Relaxed structures: Fm-3m Ag(111) on Fd-3m YRh2(111)

13 cells of Ag(111) on 4 of YRh2(111), with [4-1-3] along [10-1]; the film is strained by +1.7% and +1.7% in the plane and −1.1% along its normal. The learned potential PET-MAD placed the film on the substrate, for up to three pairs of terminations. DFT then relaxed up to 6 Å on each side of the interface, with the rest of the substrate held and the rest of the film rigid, and the same atoms of each slab alone.

The interface (Ag65Rh48Y24), relaxed in r2SCAN+rVV10:
137
Lattice="10.581 0 0 -5.2905 9.1634 0 0 0 35.84" pbc="T T F"
Rh 1.311 0.756 6.685
Rh 3.977 0.752 6.68
Rh 6.602 0.756 6.685
Rh 9.267 0.752 6.68
Rh 2.642 3.064 6.683
Rh 7.932 3.064 6.683
Rh -1.334 5.338 6.685
Rh 1.331 5.334 6.68
Rh 3.956 5.338 6.685
Rh 6.622 5.334 6.68
Rh -0.004 7.646 6.683
Rh 5.287 7.646 6.683
Y -0.003 3.051 7.852
Y 5.287 3.051 7.852
Y -2.649 7.633 7.852
Y 2.642 7.633 7.852
Rh 2.647 1.525 8.759
Rh 7.938 1.525 8.759
Rh 0.002 6.107 8.759
Rh 5.292 6.107 8.759
Y 2.644 4.578 9.203
Y 7.934 4.578 9.203
Y -0.002 9.16 9.203
Y 5.289 9.16 9.203
Rh -1.303 2.3 10.847
Rh 3.988 2.3 10.847
Rh 0.001 4.558 10.847
Rh 5.291 4.558 10.847
Rh -3.948 6.881 10.847
Rh 1.343 6.881 10.847
Rh -2.645 9.14 10.847
Rh 2.646 9.14 10.847
Rh 1.306 2.297 10.85
Rh 6.597 2.297 10.85
Rh -1.339 6.878 10.85
Rh 3.951 6.878 10.85
Y 0 0 12.484
Y 5.29 0 12.484
Y -2.645 4.582 12.484
Y 2.645 4.582 12.484
Rh -0.004 3.044 13.037
Rh 5.296 3.051 13.041
Rh -2.641 7.645 13.038
Rh 2.658 7.623 13.039
Y 2.655 1.524 13.46
Y 7.94 1.522 13.459
Y 0.004 6.103 13.504
Y 5.299 6.1 13.458
Rh 0.001 1.516 15.184
Rh 5.299 1.504 15.192
Rh -1.323 3.819 15.208
Rh 1.322 3.823 15.168
Rh 3.957 3.817 15.203
Rh 6.629 3.83 15.194
Rh -2.638 6.106 15.167
Rh 2.644 6.095 15.205
Rh -3.962 8.406 15.191
Rh -1.306 8.394 15.209
Rh 1.33 8.389 15.175
Rh 3.984 8.397 15.176
Y 2.646 1.521 16.642
Y 7.948 1.519 16.641
Y 5.293 6.118 16.638
Y 0.001 6.105 16.753
Rh -2.619 4.65 17.39
Rh 2.582 4.555 17.391
Rh 0.068 9.116 17.39
Rh -5.286 9.158 17.411
Y 5.305 3.049 17.675
Y -0.011 2.967 17.772
Y -2.695 7.689 17.776
Y 2.732 7.653 17.778
Ag 6.35 5.437 19.54
Ag 6.835 0.938 19.562
Ag 2.68 2.778 19.56
Ag 1.476 0.449 19.805
Ag 4.163 0.425 19.817
Ag 9.451 1.044 19.791
Ag 8.142 3.395 19.824
Ag 0.865 4.817 19.782
Ag 3.572 5.343 19.83
Ag -1.566 6.006 19.805
Ag 0.682 7.517 19.786
Ag 4.953 7.652 19.807
Ag 5.287 3.052 20.481
Ag 0.726 2.744 21.868
Ag -3.28 7.147 21.884
Ag 2.535 8.417 21.888
Ag 2.828 0.771 22.242
Ag 8.492 2.067 22.237
Ag -1.122 4.845 22.227
Ag 1.635 5.771 22.22
Ag 4.534 6.318 22.244
Ag -0.537 7.692 22.22
Ag 5.734 1.184 22.289
Ag 3.445 3.591 22.292
Ag 6.669 4.369 22.294
Ag 5.283 9.156 22.251
Ag 8.949 0.462 24.533
Ag 1.217 1.167 24.533
Ag 4.066 1.872 24.533
Ag 6.915 2.576 24.533
Ag -0.817 3.281 24.533
Ag 2.031 3.986 24.533
Ag 4.88 4.691 24.533
Ag -2.852 5.396 24.533
Ag -0.004 6.101 24.533
Ag 2.845 6.806 24.533
Ag 5.694 7.511 24.533
Ag -2.038 8.216 24.533
Ag 0.81 8.92 24.533
Ag 4.477 0.226 26.852
Ag 7.326 0.931 26.852
Ag -0.407 1.636 26.852
Ag 2.442 2.341 26.852
Ag 5.291 3.046 26.852
Ag 8.139 3.751 26.852
Ag 0.407 4.455 26.852
Ag 3.256 5.16 26.852
Ag 6.105 5.865 26.852
Ag -1.628 6.57 26.852
Ag 1.221 7.275 26.852
Ag 4.07 7.98 26.852
Ag -3.662 8.685 26.852
Ag 2.847 0.698 29.178
Ag 5.696 1.402 29.178
Ag 8.544 2.107 29.178
Ag 0.812 2.812 29.178
Ag 3.661 3.517 29.178
Ag 6.51 4.222 29.178
Ag -1.223 4.927 29.178
Ag 1.626 5.632 29.178
Ag 4.475 6.337 29.178
Ag -3.257 7.041 29.178
Ag -0.409 7.746 29.178
Ag 2.44 8.451 29.178
Ag 5.289 9.156 29.178

The strained slab of Fm-3m Ag(111) alone (Ag65), relaxed in r2SCAN+rVV10:
65
Lattice="10.581 0 0 -5.2905 9.1634 0 0 0 22.4" pbc="T T F"
Ag 4.466 0.238 6.589
Ag 7.315 0.943 6.59
Ag -0.418 1.648 6.589
Ag 2.431 2.352 6.589
Ag 5.28 3.057 6.589
Ag 8.128 3.762 6.589
Ag 0.395 4.468 6.589
Ag 3.243 5.17 6.59
Ag 6.093 5.877 6.589
Ag -1.639 6.582 6.589
Ag 1.209 7.287 6.589
Ag 4.058 7.991 6.589
Ag -3.674 8.696 6.589
Ag 2.835 0.702 8.889
Ag 5.684 1.406 8.889
Ag 8.533 2.111 8.89
Ag 0.8 2.816 8.889
Ag 3.649 3.522 8.889
Ag 6.498 4.225 8.889
Ag -1.235 4.931 8.889
Ag 1.614 5.636 8.889
Ag 4.463 6.34 8.889
Ag -3.27 7.045 8.889
Ag -0.421 7.75 8.889
Ag 2.428 8.455 8.889
Ag 5.277 9.16 8.889
Ag 8.942 0.467 11.196
Ag 1.21 1.171 11.196
Ag 4.059 1.876 11.196
Ag 6.907 2.581 11.196
Ag -0.825 3.286 11.196
Ag 2.024 3.991 11.196
Ag 4.873 4.696 11.196
Ag -2.86 5.401 11.196
Ag -0.011 6.106 11.196
Ag 2.838 6.81 11.196
Ag 5.687 7.515 11.196
Ag -2.046 8.22 11.196
Ag 0.803 8.925 11.196
Ag 4.47 0.231 13.515
Ag 7.318 0.936 13.515
Ag -0.414 1.641 13.515
Ag 2.435 2.345 13.515
Ag 5.283 3.05 13.515
Ag 8.132 3.755 13.515
Ag 0.4 4.46 13.515
Ag 3.249 5.165 13.515
Ag 6.097 5.87 13.515
Ag -1.635 6.575 13.515
Ag 1.214 7.279 13.515
Ag 4.063 7.984 13.515
Ag -3.67 8.689 13.515
Ag 2.84 0.702 15.841
Ag 5.688 1.407 15.841
Ag 8.537 2.112 15.841
Ag 0.805 2.817 15.841
Ag 3.654 3.522 15.841
Ag 6.502 4.226 15.841
Ag -1.23 4.931 15.841
Ag 1.619 5.636 15.841
Ag 4.468 6.341 15.841
Ag -3.265 7.046 15.841
Ag -0.416 7.751 15.841
Ag 2.433 8.456 15.841
Ag 5.282 9.161 15.841

The interface (Ag65Rh48Y24), relaxed in r2SCAN+rVV10:
137
Lattice="10.581 0 0 -5.2905 9.1634 0 0 0 38.4" pbc="T T F"
Y 0.018 3.054 7.41
Y 5.309 3.054 7.41
Y -2.627 7.636 7.41
Y 2.663 7.636 7.41
Rh 1.309 0.745 8.797
Rh 6.6 0.745 8.797
Rh 3.999 0.751 8.806
Rh 9.289 0.751 8.806
Rh 2.653 3.078 8.8
Rh 7.943 3.078 8.8
Rh -1.336 5.326 8.797
Rh 1.353 5.333 8.806
Rh 3.954 5.326 8.797
Rh 6.644 5.333 8.806
Rh 0.008 7.659 8.8
Rh 5.298 7.659 8.8
Y 0.001 3.056 10.536
Y 5.292 3.056 10.536
Y -2.644 7.638 10.536
Y 2.647 7.638 10.536
Rh 2.645 1.528 10.879
Rh 7.936 1.528 10.879
Rh 0 6.109 10.879
Rh 5.29 6.109 10.879
Y -0.001 0 11.487
Y 5.29 0 11.487
Y -2.646 4.582 11.487
Y 2.645 4.582 11.487
Rh 2.645 0 13.106
Rh 7.936 0 13.106
Rh -1.323 2.291 13.106
Rh 1.323 2.291 13.106
Rh 3.968 2.291 13.106
Rh 6.613 2.291 13.106
Rh 0 4.582 13.106
Rh 5.29 4.582 13.106
Rh -3.968 6.873 13.106
Rh -1.323 6.873 13.106
Rh 1.323 6.873 13.106
Rh 3.968 6.873 13.106
Y -2.644 4.581 14.749
Y 10.571 0.004 14.762
Y 2.655 4.588 14.765
Y 0 9.152 14.764
Rh 5.301 3.026 15.236
Rh 0.018 3.082 15.236
Rh -2.682 7.644 15.239
Rh 2.645 7.642 15.265
Y 2.648 1.526 15.806
Y 7.939 1.513 15.849
Y 0.01 6.116 15.849
Y 5.282 6.111 15.846
Rh 5.282 1.485 17.416
Rh 0.019 1.576 17.368
Rh -1.299 3.844 17.361
Rh 1.364 3.829 17.416
Rh 4.005 3.784 17.372
Rh 6.625 3.785 17.36
Rh -2.672 6.113 17.368
Rh 2.723 6.126 17.448
Rh -4.003 8.424 17.411
Rh -1.367 8.379 17.37
Rh 1.298 8.331 17.454
Rh 3.918 8.447 17.46
Y 2.641 1.527 19.058
Y 7.732 1.627 19.142
Y 0.014 5.888 19.14
Y 5.478 6.221 19.134
Rh 10.413 0.236 19.52
Rh 2.891 4.622 19.523
Rh 7.929 4.577 19.466
Rh -0.126 8.947 19.523
Ag 2.652 7.628 20.175
Ag 0.998 1.922 21.614
Ag 3.808 2.786 21.608
Ag 6.623 3.542 21.632
Ag -1.082 3.973 21.63
Ag -2.881 6.247 21.628
Ag -2.145 9.077 21.62
Ag 6.034 0.779 21.788
Ag 8.881 1.064 21.77
Ag 1.606 4.832 21.79
Ag 4.405 5.553 21.763
Ag -0.053 7.171 21.762
Ag 5.606 8.15 21.774
Ag 1.449 0.345 23.993
Ag 4.281 1.087 23.993
Ag 7.197 1.818 24.023
Ag -0.573 2.463 24.009
Ag 2.224 3.161 23.994
Ag 5.068 3.865 24.006
Ag -2.639 4.585 23.993
Ag 0.132 5.326 24.024
Ag 2.977 6.009 24.048
Ag 5.921 6.617 24.015
Ag -1.828 7.436 24.006
Ag 1.079 8.173 24.045
Ag 3.902 8.734 24.04
Ag 7.548 0.126 26.325
Ag -0.184 0.83 26.325
Ag 2.664 1.535 26.325
Ag 5.513 2.24 26.325
Ag 8.362 2.945 26.325
Ag 0.629 3.65 26.325
Ag 3.478 4.355 26.325
Ag 6.327 5.06 26.325
Ag -1.405 5.764 26.325
Ag 1.443 6.469 26.325
Ag 4.292 7.174 26.325
Ag -3.44 7.879 26.325
Ag -0.591 8.584 26.325
Ag 5.924 0.595 28.644
Ag 8.773 1.3 28.644
Ag 1.04 2.004 28.644
Ag 3.889 2.709 28.644
Ag 6.738 3.414 28.644
Ag -0.994 4.119 28.644
Ag 1.854 4.824 28.644
Ag 4.703 5.529 28.644
Ag -3.029 6.234 28.644
Ag -0.18 6.939 28.644
Ag 2.668 7.643 28.644
Ag 5.517 8.348 28.644
Ag -2.215 9.053 28.644
Ag 1.445 0.361 30.97
Ag 4.294 1.066 30.97
Ag 7.143 1.771 30.97
Ag -0.589 2.476 30.97
Ag 2.259 3.18 30.97
Ag 5.108 3.885 30.97
Ag -2.624 4.59 30.97
Ag 0.224 5.295 30.97
Ag 3.073 6 30.97
Ag 5.922 6.705 30.97
Ag -1.81 7.41 30.97
Ag 1.038 8.115 30.97
Ag 3.887 8.819 30.97

The interface (Ag65Rh48Y24), relaxed in r2SCAN+rVV10:
137
Lattice="10.581 0 0 -5.2905 9.1634 0 0 0 38.4" pbc="T T F"
Rh 0.01 0.001 7.395
Rh 5.3 0.001 7.395
Rh -2.635 4.583 7.395
Rh 2.655 4.583 7.395
Y 0 3.045 7.847
Y 5.291 3.045 7.847
Y -2.645 7.627 7.847
Y 2.645 7.627 7.847
Rh 3.96 0.768 9.447
Rh 9.251 0.768 9.447
Rh 2.638 3.037 9.442
Rh 7.928 3.037 9.442
Rh 1.315 5.35 9.447
Rh 6.606 5.35 9.447
Rh -0.007 7.619 9.442
Rh 5.283 7.619 9.442
Rh 1.336 0.755 9.453
Rh 6.627 0.755 9.453
Rh -1.309 5.337 9.453
Rh 3.982 5.337 9.453
Y 0 3.05 11.087
Y 5.291 3.05 11.087
Y -2.645 7.632 11.087
Y 2.645 7.632 11.087
Rh 2.647 1.525 11.625
Rh 7.938 1.525 11.625
Rh 0.002 6.107 11.625
Rh 5.293 6.107 11.625
Y 2.645 4.577 12.112
Y 7.936 4.577 12.112
Y 0 9.159 12.112
Y 5.29 9.159 12.112
Rh 2.645 0 13.783
Rh 7.936 0 13.783
Rh -1.323 2.291 13.783
Rh 1.323 2.291 13.783
Rh 3.968 2.291 13.783
Rh 6.613 2.291 13.783
Rh 0 4.582 13.783
Rh 5.29 4.582 13.783
Rh -3.968 6.873 13.783
Rh -1.323 6.873 13.783
Rh 1.323 6.873 13.783
Rh 3.968 6.873 13.783
Y 0 0 15.377
Y 5.288 0.011 15.39
Y 2.653 4.583 15.39
Y 7.931 4.582 15.389
Rh 0.012 3.038 15.931
Rh -2.668 7.639 15.932
Rh 2.653 7.66 15.93
Rh 5.29 3.058 15.982
Y 0.008 6.111 16.344
Y 2.664 1.529 16.401
Y 7.931 1.538 16.399
Y 5.295 6.094 16.407
Rh 0.027 1.512 18.04
Rh -1.303 3.807 18.027
Rh 1.35 3.829 18.011
Rh -2.646 6.089 18.012
Rh 2.65 6.129 18.02
Rh -1.326 8.398 18.012
Rh 1.32 8.423 18.028
Rh 3.985 8.425 18.029
Rh 5.274 1.53 18.122
Rh 3.986 3.839 18.134
Rh 6.63 3.806 18.122
Rh -3.976 8.392 18.058
Y 0.001 6.118 19.414
Y 2.578 1.484 19.518
Y 8.032 1.487 19.51
Y 5.28 6.218 19.527
Ag -2.491 4.48 20.453
Ag 2.669 4.756 20.451
Ag -0.148 9.107 20.465
Ag 5.305 3.043 20.711
Ag -3.794 8.499 21.532
Ag -0.145 1.65 21.555
Ag 3.972 8.246 21.556
Ag 0.212 4.394 21.829
Ag -1.59 6.836 21.817
Ag 1.434 7.148 21.82
Ag 7.113 0.967 22.078
Ag 2.574 2.57 22.078
Ag 6.274 5.694 22.076
Ag 0.018 0.015 23.989
Ag 2.834 0.624 23.972
Ag 8.651 2.142 23.99
Ag 4.428 6.423 23.957
Ag 5.509 1.455 24.096
Ag 0.8 2.807 24.124
Ag 3.797 3.69 24.111
Ag 6.593 4.054 24.103
Ag -1.281 4.981 24.051
Ag 1.651 5.575 24.056
Ag -3.245 7.095 24.13
Ag -0.33 7.807 24.054
Ag 2.487 8.453 24.122
Ag 8.975 0.476 26.379
Ag 1.242 1.181 26.379
Ag 4.091 1.886 26.379
Ag 6.94 2.59 26.379
Ag -0.792 3.295 26.379
Ag 2.056 4 26.379
Ag 4.905 4.705 26.379
Ag -2.827 5.41 26.379
Ag 0.021 6.115 26.379
Ag 2.87 6.82 26.379
Ag 5.719 7.525 26.379
Ag -2.013 8.229 26.379
Ag 0.835 8.934 26.379
Ag 4.502 0.24 28.698
Ag 7.351 0.945 28.698
Ag -0.382 1.65 28.698
Ag 2.467 2.355 28.698
Ag 5.316 3.059 28.698
Ag 8.164 3.764 28.698
Ag 0.432 4.469 28.698
Ag 3.281 5.174 28.698
Ag 6.13 5.879 28.698
Ag -1.603 6.584 28.698
Ag 1.246 7.289 28.698
Ag 4.095 7.994 28.698
Ag -3.637 8.698 28.698
Ag 0.023 0.006 31.024
Ag 2.872 0.711 31.024
Ag 5.721 1.416 31.024
Ag 8.57 2.121 31.024
Ag 0.837 2.826 31.024
Ag 3.686 3.531 31.024
Ag 6.535 4.236 31.024
Ag -1.197 4.941 31.024
Ag 1.651 5.645 31.024
Ag 4.5 6.35 31.024
Ag -3.232 7.055 31.024
Ag -0.384 7.76 31.024
Ag 2.465 8.465 31.024
